Relaxed structures: Zr3N

Films of Zr3N were cut with (10-10) or (11-20) faces. Each has the bulk's composition, and bare surfaces. The in-plane lattice was held at the bulk's, and all atoms relaxed.

Zr3N (R-3c), relaxed in r2SCAN+D3(BJ)-ATM:
{"group": "R-3c", "cell": {"a": 5.653, "c": 15.68}, "sites": [["N", "6b", 0, 0, 0], ["Zr", "18e", 0, 0.3481, 0.25]]}

The (10-10) surface of Zr3N (R-3c), 8.1 Å film, relaxed in r2SCAN:
40
Lattice="15.7285 0 0 0 5.6706 0 0 0 19.6169" pbc="T T F"
Zr 1.472 1.262 6.496
Zr 9.337 4.408 6.496
Zr 6.426 1.127 6.675
Zr 11.796 1.097 6.67
Zr 14.29 4.544 6.675
Zr 3.932 4.573 6.67
N 10.4 2.71 6.752
N 2.536 2.96 6.752
N 5.251 0.016 8.086
N 13.115 5.654 8.086
Zr 9.07 1.777 8.166
Zr 14.487 1.82 8.222
Zr 3.95 1.88 8.156
Zr 11.814 3.791 8.156
Zr 1.206 3.894 8.166
Zr 6.622 3.851 8.222
Zr 6.522 1.069 9.737
Zr 14.386 4.601 9.737
Zr 11.796 0.803 9.808
N 0 2.835 9.808
N 7.864 2.835 9.808
Zr 3.932 4.867 9.808
Zr 1.342 1.069 9.879
Zr 9.207 4.601 9.879
Zr 9.106 1.82 11.395
Zr 1.242 3.851 11.395
N 2.614 0.016 11.53
Zr 14.522 1.777 11.451
Zr 3.915 1.88 11.46
Zr 11.779 3.791 11.46
Zr 6.658 3.894 11.451
N 10.478 5.654 11.53
Zr 1.438 1.127 12.942
Zr 11.796 1.097 12.947
N 13.193 2.71 12.865
N 5.329 2.96 12.865
Zr 9.302 4.544 12.942
Zr 3.932 4.573 12.947
Zr 6.392 1.262 13.121
Zr 14.256 4.408 13.121

The (10-10) surface of Zr3N (R-3c), 8.1 Å film, relaxed in PBEsol:
40
Lattice="15.549 0 0 0 5.6112 0 0 0 19.6169" pbc="T T F"
Zr 1.442 1.22 6.558
Zr 9.216 4.391 6.558
Zr 6.363 1.11 6.708
Zr 11.659 1.071 6.697
Zr 3.885 4.54 6.697
Zr 14.137 4.502 6.708
N 10.286 2.688 6.755
N 2.511 2.923 6.755
N 5.191 0.01 8.123
N 12.965 5.601 8.123
Zr 8.971 1.764 8.186
Zr 14.319 1.799 8.234
Zr 3.899 1.854 8.152
Zr 1.196 3.847 8.186
Zr 6.545 3.812 8.234
Zr 11.674 3.758 8.152
Zr 6.435 1.057 9.749
Zr 14.209 4.554 9.749
Zr 11.662 0.814 9.808
N 0 2.806 9.808
N 7.774 2.806 9.808
Zr 3.887 4.797 9.808
Zr 1.339 1.057 9.868
Zr 9.114 4.554 9.868
Zr 9.004 1.799 11.382
Zr 14.353 1.764 11.431
Zr 1.23 3.812 11.382
Zr 6.578 3.847 11.431
N 2.584 0.01 11.494
Zr 3.875 1.854 11.465
Zr 11.65 3.758 11.465
N 10.358 5.601 11.494
Zr 1.412 1.11 12.909
Zr 11.664 1.071 12.92
N 13.038 2.688 12.861
N 5.263 2.923 12.861
Zr 3.89 4.54 12.92
Zr 9.186 4.502 12.909
Zr 6.333 1.22 13.059
Zr 14.107 4.391 13.059

The (10-10) surface of Zr3N (R-3c), 8.1 Å film, relaxed in r2SCAN+D3(BJ)-ATM:
40
Lattice="15.6804 0 0 0 5.6534 0 0 0 19.6169" pbc="T T F"
Zr 1.457 1.258 6.496
Zr 9.297 4.396 6.496
Zr 6.408 1.127 6.677
Zr 11.762 1.094 6.669
Zr 14.249 4.526 6.677
Zr 3.921 4.56 6.669
N 10.365 2.702 6.752
N 2.524 2.952 6.752
N 5.233 0.016 8.089
N 13.073 5.638 8.089
Zr 9.042 1.764 8.168
Zr 14.442 1.814 8.225
Zr 3.934 1.873 8.159
Zr 6.602 3.84 8.225
Zr 11.774 3.78 8.159
Zr 1.202 3.889 8.168
Zr 6.499 1.065 9.738
Zr 14.339 4.588 9.738
Zr 11.76 0.807 9.808
N 0 2.827 9.808
N 7.84 2.827 9.808
Zr 3.92 4.846 9.808
Zr 1.341 1.065 9.879
Zr 9.181 4.588 9.879
Zr 9.078 1.814 11.392
Zr 14.478 1.764 11.449
Zr 1.238 3.84 11.392
Zr 6.638 3.889 11.449
N 2.607 0.016 11.528
Zr 3.906 1.873 11.457
Zr 11.747 3.78 11.457
N 10.447 5.638 11.528
Zr 1.432 1.127 12.94
Zr 11.759 1.094 12.948
N 13.156 2.702 12.865
N 5.316 2.952 12.865
Zr 9.272 4.526 12.94
Zr 3.919 4.56 12.948
Zr 6.383 1.258 13.121
Zr 14.223 4.396 13.121

The (11-20) surface of Zr3N (R-3c), 14.0 Å film, relaxed in r2SCAN:
40
Lattice="8.3882 -0.004 0 -0.7184 6.1392 0 0 0 26.1724" pbc="T T F"
Zr 3.626 1.025 6.698
Zr 5.932 3.067 6.659
Zr -0.151 5.113 6.698
N 3.861 3.066 7.299
N 8.002 3.068 7.299
Zr 1.738 3.069 8.043
Zr 7.621 1.091 8.426
Zr 4.243 5.042 8.426
Zr 2.097 -0.001 9.269
Zr 4.593 1.989 9.322
Zr 7.27 4.145 9.322
N 0.013 0.02 10.255
N 3.462 6.118 10.255
Zr 6.291 -0.003 11.094
Zr 0.425 2.04 11.21
Zr 3.051 4.098 11.21
Zr 3.438 1.05 12.099
Zr 0.038 5.087 12.099
Zr 5.932 3.067 12.254
N -0.359 3.07 13.086
N 3.835 3.068 13.086
Zr 1.738 3.069 13.919
Zr 7.632 1.048 14.073
Zr 4.232 5.085 14.073
Zr 4.619 2.038 14.962
Zr 7.245 4.096 14.962
Zr 2.097 -0.001 15.079
N 4.207 0.018 15.918
N 7.656 6.116 15.918
Zr 6.291 -0.003 16.903
Zr 0.399 1.991 16.85
Zr 3.076 4.147 16.85
Zr 3.427 1.093 17.746
Zr 0.049 5.044 17.746
Zr 5.932 3.067 18.13
N -0.333 3.068 18.874
N 3.808 3.07 18.874
Zr 7.821 1.023 19.474
Zr 1.738 3.069 19.514
Zr 4.043 5.111 19.474

The (11-20) surface of Zr3N (R-3c), 14.0 Å film, relaxed in PBEsol:
40
Lattice="8.2972 -0.0001 0 -0.7078 6.071 0 0 0 26.1724" pbc="T T F"
Zr 5.869 3.035 6.721
Zr 3.569 1 6.781
Zr -0.128 5.071 6.781
N 3.826 3.045 7.372
N 7.912 3.026 7.372
Zr 1.72 3.035 8.081
Zr 7.531 1.083 8.469
Zr 4.207 4.988 8.469
Zr 2.074 0 9.324
Zr 4.544 1.976 9.365
Zr 7.194 4.095 9.365
N 0.013 0.019 10.286
N 3.428 6.052 10.286
Zr 6.223 0 11.12
Zr 0.428 2.021 11.227
Zr 3.013 4.05 11.227
Zr 3.393 1.033 12.118
Zr 0.048 5.038 12.118
Zr 5.869 3.035 12.257
N -0.354 3.036 13.086
N 3.795 3.035 13.086
Zr 1.72 3.035 13.915
Zr 7.542 1.033 14.054
Zr 4.196 5.038 14.054
Zr 4.577 2.02 14.945
Zr 7.161 4.05 14.945
Zr 2.074 0 15.052
N 4.161 0.019 15.887
N 7.577 6.052 15.887
Zr 6.223 0 16.848
Zr 0.396 1.976 16.807
Zr 3.045 4.095 16.807
Zr 3.382 1.083 17.703
Zr 0.059 4.988 17.703
Zr 5.869 3.035 18.092
N -0.323 3.045 18.801
N 3.764 3.026 18.801
Zr 7.717 1 19.391
Zr 4.021 5.071 19.391
Zr 1.72 3.035 19.451

The (11-20) surface of Zr3N (R-3c), 14.0 Å film, relaxed in r2SCAN+D3(BJ)-ATM:
40
Lattice="8.3626 -0.0039 0 -0.7161 6.1205 0 0 0 26.1724" pbc="T T F"
Zr 3.618 1.012 6.712
Zr 5.914 3.057 6.666
Zr -0.152 5.107 6.712
N 3.848 3.055 7.309
N 7.98 3.06 7.309
Zr 1.733 3.059 8.055
Zr 7.593 1.087 8.438
Zr 4.235 5.027 8.438
Zr 2.091 -0.001 9.281
Zr 4.58 1.985 9.333
Zr 7.248 4.129 9.333
N 0.013 0.02 10.263
N 3.452 6.098 10.263
Zr 6.272 -0.003 11.104
Zr 0.427 2.036 11.214
Zr 3.039 4.083 11.214
Zr 3.424 1.044 12.105
Zr 0.041 5.074 12.105
Zr 5.914 3.057 12.254
N -0.358 3.06 13.086
N 3.823 3.058 13.086
Zr 1.733 3.059 13.919
Zr 7.606 1.042 14.068
Zr 4.222 5.073 14.068
Zr 4.608 2.034 14.959
Zr 7.22 4.081 14.959
Zr 2.091 -0.001 15.069
N 4.195 0.018 15.91
N 7.633 6.096 15.91
Zr 0.399 1.987 16.839
Zr 3.066 4.131 16.839
Zr 6.272 -0.003 16.892
Zr 3.412 1.089 17.735
Zr 0.054 5.029 17.735
Zr 5.914 3.057 18.117
N -0.333 3.056 18.863
N 3.799 3.062 18.863
Zr 7.799 1.01 19.461
Zr 1.733 3.059 19.506
Zr 4.029 5.105 19.461
